Relaxed surfaces of Ag2MgSiTe4 (I-42m)

Miller indices refer to the conventional cell with roughly a = 6.4 Å, c = 12.6 Å. A slab's termination, or an adsorbate's site, needn't be the most stable one. Unless it was free, the lattice is the bulk crystal's, which may come from another functional.

A (001) slab (4 Ag, 2 Mg, 2 Si and 8 Te atoms), relaxed in r2SCAN+rVV10 with the first 8 atoms held:
16
Lattice="6.2696 0 0 0 6.2696 0 0 0 25.307" pbc="T T F"
Mg 0 0 10.334
Si 3.135 3.135 10.334
Te 4.575 1.695 11.839
Te 1.695 4.575 11.839
Ag 3.135 0 13.468
Ag 0 3.135 13.468
Te 1.44 1.44 15.096
Te 4.829 4.829 15.096
Ag 3.135 0 7.388
Ag 0 3.135 7.388
Te 1.641 1.641 8.727
Te 4.629 4.629 8.727
Si 0 0 16.663
Mg 3.135 3.135 16.707
Te 4.861 1.408 18.154
Te 1.408 4.861 18.154
